Relaxed structures: P-3m1 SrZn2As2(0001) on R-3 SbI3(0001)

3 cells of SrZn2As2(0001) on 1 of SbI3(0001), with [1-100] along [1-210]; the film is strained by +2.1% and +2.1% in the plane and −1.2% along its normal. The learned potential PET-MAD placed the film on the substrate, for up to three pairs of terminations. DFT then relaxed up to 6 Å on each side of the interface, with the rest of the substrate held and the rest of the film rigid, and the same atoms of each slab alone.

The interface (24 As, 18 I, 6 Sb, 12 Sr and 24 Zn atoms), relaxed in r2SCAN+rVV10:
84
Lattice="7.4315 0 0 -3.7157 6.4359 0 0 0 60.48" pbc="T T F"
I 1.218 2.159 6.987
I -2.451 4.308 6.986
I 1.245 6.409 6.987
Sb 0.004 4.295 8.729
Sb 0.005 0.001 8.768
I -1.205 2.13 10.513
I 2.479 4.321 10.511
I -1.262 6.42 10.516
I 4.919 0.023 13.852
I 1.276 2.164 13.852
I 4.952 4.249 13.852
Sb 3.716 2.145 15.595
Sb 0 4.291 15.655
I -1.237 2.187 17.398
I 2.44 4.271 17.398
I -1.203 6.413 17.398
I 4.99 0.038 20.682
I 1.248 2.1 20.681
I 4.905 4.311 20.682
Sb -0.001 0.005 22.448
Sb 3.714 2.15 22.482
I -1.229 2.2 24.209
I 2.425 4.282 24.209
I -1.203 6.405 24.21
Zn 2.464 0.024 27.221
Zn 6.178 2.144 27.221
Zn 2.486 4.3 27.221
As 7.425 0.01 27.648
As -0.007 4.3 27.586
As 3.709 2.155 27.657
Sr 4.948 0.01 29.667
Sr 1.232 2.155 29.667
Sr -2.484 4.301 29.667
As 2.471 0.01 31.606
As -1.245 2.155 31.606
As 2.47 4.301 31.606
Zn 7.425 0.01 32.304
Zn 3.709 2.155 32.304
Zn -0.007 4.3 32.304
Zn 2.47 0.014 34.173
Zn -1.246 2.159 34.173
Zn 2.47 4.305 34.173
As -0.007 0.013 34.874
As 3.709 2.158 34.874
As -0.007 4.303 34.874
Sr 4.947 0.012 36.819
Sr 1.232 2.158 36.819
Sr -2.484 4.303 36.819
As 2.471 0.011 38.764
As -1.244 2.156 38.764
As 2.471 4.301 38.764
Zn 7.425 0.01 39.463
Zn 3.709 2.155 39.463
Zn -0.007 4.3 39.463
Zn 2.47 0.014 41.332
Zn -1.246 2.159 41.332
Zn 2.47 4.305 41.332
As -0.007 0.013 42.034
As 3.709 2.158 42.034
As -0.007 4.303 42.034
Sr 4.947 0.012 43.978
Sr 1.232 2.158 43.978
Sr -2.484 4.303 43.978
As 2.471 0.011 45.924
As -1.244 2.156 45.924
As 2.471 4.301 45.924
Zn 7.425 0.01 46.623
Zn 3.709 2.155 46.623
Zn -0.007 4.3 46.623
Zn 2.47 0.014 48.492
Zn -1.246 2.159 48.492
Zn 2.47 4.305 48.492
As -0.007 0.013 49.193
As 3.709 2.158 49.193
As -0.007 4.303 49.193
Sr 4.951 0.011 51.138
Sr 1.235 2.156 51.138
Sr -2.481 4.301 51.138
As 2.467 0.009 53.215
As 6.183 2.154 53.215
As 2.467 4.3 53.215
Zn 7.423 0.01 53.543
Zn 3.707 2.155 53.543
Zn -0.009 4.3 53.543

The strained slab of P-3m1 SrZn2As2(0001) alone (24 As, 12 Sr and 24 Zn atoms), relaxed in r2SCAN+rVV10:
60
Lattice="7.4315 0 0 -3.7157 6.4359 0 0 0 40.32" pbc="T T F"
Zn 2.471 0.013 7.017
Zn -1.245 2.158 7.017
Zn 2.471 4.304 7.017
As -0.007 0.012 7.347
As 3.708 2.158 7.347
As -0.007 4.303 7.347
Sr 4.948 0.014 9.424
Sr 1.232 2.159 9.424
Sr -2.484 4.304 9.424
As 2.474 0.012 11.371
As -1.242 2.157 11.371
As 2.474 4.302 11.371
Zn -0.002 0.011 12.064
Zn 3.714 2.156 12.064
Zn -0.002 4.301 12.064
Zn 2.475 0.015 13.933
Zn -1.241 2.161 13.933
Zn 2.475 4.306 13.933
As -0.002 0.014 14.634
As 3.714 2.159 14.634
As -0.002 4.305 14.634
Sr 4.953 0.014 16.579
Sr 1.237 2.159 16.579
Sr -2.479 4.304 16.579
As 2.477 0.012 18.524
As -1.239 2.157 18.524
As 2.477 4.303 18.524
Zn -0.002 0.011 19.223
Zn 3.714 2.156 19.223
Zn -0.002 4.301 19.223
Zn 2.475 0.015 21.092
Zn -1.241 2.161 21.092
Zn 2.475 4.306 21.092
As -0.002 0.014 21.794
As 3.714 2.159 21.794
As -0.002 4.305 21.794
Sr 4.953 0.014 23.738
Sr 1.237 2.159 23.738
Sr -2.479 4.304 23.738
As 2.477 0.012 25.683
As -1.239 2.157 25.683
As 2.477 4.303 25.683
Zn -0.002 0.011 26.383
Zn 3.714 2.156 26.383
Zn -0.002 4.301 26.383
Zn 2.475 0.015 28.252
Zn -1.241 2.161 28.252
Zn 2.475 4.306 28.252
As -0.002 0.014 28.953
As 3.714 2.159 28.953
As -0.002 4.305 28.953
Sr 4.956 0.012 30.898
Sr 1.24 2.157 30.898
Sr -2.476 4.303 30.898
As 2.472 0.01 32.975
As -1.244 2.155 32.975
As 2.472 4.301 32.975
Zn -0.004 0.011 33.303
Zn 3.712 2.156 33.303
Zn -0.004 4.301 33.303
